Relaxed structures: YLuSb

In YLuSb, every Sb atom was replaced by P, Sn or Bi. Each began in the structure of YLuSb, and the atoms and the lattice relaxed within its symmetry.

YLuP (P4/nmm), relaxed in PBEsol (VASP):
{"group": "P4/nmm", "origin": 2, "cell": {"a": 4.088, "c": 7.765}, "sites": [["Lu", "2a", 0.25, 0.75, 0], ["P", "2c", 0.25, 0.25, 0.2715], ["Y", "2c", 0.25, 0.25, 0.6417]]}

YLuSn (P4/nmm), relaxed in PBEsol (VASP):
{"group": "P4/nmm", "origin": 2, "cell": {"a": 4.425, "c": 8.262}, "sites": [["Lu", "2a", 0.25, 0.75, 0], ["Sn", "2c", 0.25, 0.25, 0.2749], ["Y", "2c", 0.25, 0.25, 0.6542]]}

YLuBi (P4/nmm), relaxed in PBEsol (VASP):
{"group": "P4/nmm", "origin": 2, "cell": {"a": 4.432, "c": 8.441}, "sites": [["Bi", "2c", 0.25, 0.25, 0.2801], ["Lu", "2a", 0.25, 0.75, 0], ["Y", "2c", 0.25, 0.25, 0.6537]]}

YLuBi (P4/nmm), held on the lattice of YLuSb, relaxed in r2SCAN (VASP):
{"group": "P4/nmm", "origin": 2, "cell": {"a": 4.419, "c": 8.363}, "sites": [["Bi", "2c", 0.25, 0.25, 0.2796], ["Lu", "2a", 0.25, 0.75, 0], ["Y", "2c", 0.25, 0.25, 0.653]]}

YLuBi (P4/nmm), held on the lattice of YLuSb, relaxed in PBEsol (VASP):
{"group": "P4/nmm", "origin": 2, "cell": {"a": 4.36, "c": 8.291}, "sites": [["Bi", "2c", 0.25, 0.25, 0.2796], ["Lu", "2a", 0.25, 0.75, 0], ["Y", "2c", 0.25, 0.25, 0.6525]]}
